Relaxed point defects in Cu2ZnSiTe4 (Pmn21)

Each is one defect in a periodic cell, named by the atoms that it adds and removes. Nearby atoms may have rearranged, and its site needn't be the most stable one. Unless it was free, the lattice is the bulk crystal's, which may come from another functional.

One interstitial H atom (Cu12HSi6Te24Zn6, charge -1), loosely relaxed in r2SCAN+rVV10:
49
Lattice="0 7.2482 -6.9168 8.3502 0 -6.9168 -8.3502 -7.2482 -6.9168" pbc="T T T"
Te -0.03 -1.308 -18.205
Si 0.668 0.842 -17.059
H 1.877 0.143 -16.466
Te -0.048 -5.859 -14.812
Te 2.099 -2.393 -14.814
Te 6.206 4.812 -14.766
Te -2.152 -2.457 -14.716
Te -4.242 1.175 -14.74
Te 4.152 1.239 -14.727
Te -0.084 1.412 -14.699
Si -4.188 -1.182 -13.87
Zn -0.023 -1.049 -13.847
Cu -2.235 2.428 -13.84
Cu 2.066 2.404 -13.821
Cu -2.154 -4.845 -13.722
Te 2.119 -4.723 -11.363
Te 4.163 -1.329 -11.368
Te -4.174 -1.338 -11.325
Te 6.333 2.445 -11.311
Te -1.996 2.477 -11.3
Te 2.073 2.455 -11.273
Te 4.172 5.884 -11.332
Te -1.822 -4.926 -11.223
Te -0.036 -1.205 -11.204
Zn -3.979 -6.118 -10.486
Cu -6.283 -2.493 -10.485
Zn -4.149 1.155 -10.486
Cu -2.104 -2.521 -10.428
Cu 2.067 -2.348 -10.385
Zn 4.214 1.101 -10.426
Si 0.027 1.196 -10.439
Cu 2.062 4.871 -10.384
Cu 6.246 4.83 -10.341
Te -2.186 -2.441 -7.862
Te -0.005 1.349 -7.891
Te 2.123 -2.44 -7.836
Te 4.174 1.183 -7.784
Te 2.124 4.818 -7.837
Cu -6.286 -4.794 -6.988
Si -4.208 -1.152 -7.008
Si 4.164 -1.194 -6.956
Zn -0.039 -1.102 -6.982
Cu 2.096 2.407 -6.956
Zn -0.013 6.194 -6.978
Cu -2.114 2.407 -6.941
Te 2.114 2.352 -4.405
Te -0.008 -1.194 -4.33
Cu -2.092 -2.364 -3.476
Si 0.038 1.199 -3.518

One interstitial H atom (Cu24HSi12Te48Zn12, charge +1), relaxed in r2SCAN+rVV10:
97
Lattice="8.3502 7.2482 -6.9168 -8.3502 7.2482 -6.9168 0 14.4964 6.9168" pbc="T T T"
Te 0.003 13.301 -11.202
Si -0.013 15.68 -10.373
Cu -2.072 12.108 -10.344
Cu 2.072 12.103 -10.34
Te -0.007 8.568 -7.842
Te -2.144 12.022 -7.798
Te 2.129 12.022 -7.796
Te -0.011 15.814 -7.839
Te -2.138 19.269 -7.763
Te 2.124 19.276 -7.794
Te -0.01 23.076 -7.815
Te -4.18 8.422 -7.75
Te 4.156 8.418 -7.748
Te -4.193 15.679 -7.746
Te 4.163 15.674 -7.744
Si -4.179 13.286 -6.953
Cu -6.262 9.605 -6.906
Cu -2.11 9.62 -6.892
Cu 2.09 9.627 -6.888
Cu 6.236 9.601 -6.902
Si 4.172 13.28 -6.937
Zn -0.004 13.368 -6.924
Cu -2.116 16.857 -6.879
Cu 2.088 16.874 -6.885
Zn -0.008 20.625 -6.907
Zn -0.007 27.862 -6.926
Te -4.181 5.905 -4.385
Te 4.17 5.899 -4.383
Te -6.316 9.67 -4.359
Te -2.046 9.694 -4.351
Te 6.303 9.663 -4.359
Te -4.119 13.174 -4.389
Te 4.219 13.17 -4.387
Te -4.179 20.4 -4.384
Te 4.165 20.401 -4.39
Te -0.004 6.063 -4.288
Te 2.039 9.707 -4.344
Te 0.013 13.306 -4.286
Te 2.032 16.947 -4.339
Te -6.306 16.951 -4.345
Te -2.039 16.957 -4.339
Te 6.29 16.961 -4.341
Te -0.001 20.558 -4.282
Te -2.046 24.198 -4.334
Te 2.039 24.198 -4.333
H -6.572 13.393 -4.243
Zn -4.16 8.34 -3.461
Zn 4.152 8.338 -3.471
Si -0.001 8.453 -3.482
Si -0.005 15.694 -3.46
Zn -4.182 22.847 -3.47
Zn 4.173 22.846 -3.469
Si -0.004 22.948 -3.465
Cu -2.074 4.857 -3.436
Cu 2.062 4.856 -3.431
Cu 6.222 12.003 -3.371
Cu -6.232 12.06 -3.441
Cu -2.033 12.077 -3.403
Cu 2.099 12.11 -3.434
Zn -4.157 15.634 -3.439
Zn 4.156 15.608 -3.448
Cu -6.282 19.358 -3.428
Cu -2.073 19.362 -3.425
Cu 2.067 19.35 -3.428
Cu 6.272 19.367 -3.426
Te -0.012 1.309 -0.937
Te -2.153 4.754 -0.893
Te 2.13 4.757 -0.879
Te -0.012 8.582 -0.937
Te -2.139 12.024 -0.867
Te 2.132 12.028 -0.89
Te -0.007 15.818 -0.923
Te -6.219 19.278 -0.885
Te -2.14 19.276 -0.883
Te 2.129 19.271 -0.886
Te 6.206 19.277 -0.882
Te -4.186 15.684 -0.815
Te 4.164 15.678 -0.818
Zn -0.018 6.118 -0.126
Cu -2.116 9.621 0.033
Cu 2.085 9.636 0.025
Si -4.174 13.291 -0.01
Si 4.161 13.289 -0.003
Zn 0.001 13.377 -0.004
Cu -6.257 16.891 0.042
Cu -2.106 16.88 0.033
Cu 2.09 16.883 0.035
Cu 6.23 16.882 0.043
Si -4.177 20.53 -0.01
Si 4.165 20.527 -0.009
Zn -0.003 20.618 -0.012
Te -0.113 6.106 2.58
Te -0.004 13.306 2.627
Te -2.046 16.949 2.575
Te 2.037 16.949 2.579
Si -0.005 15.697 3.44
Si -0.016 8.534 3.488
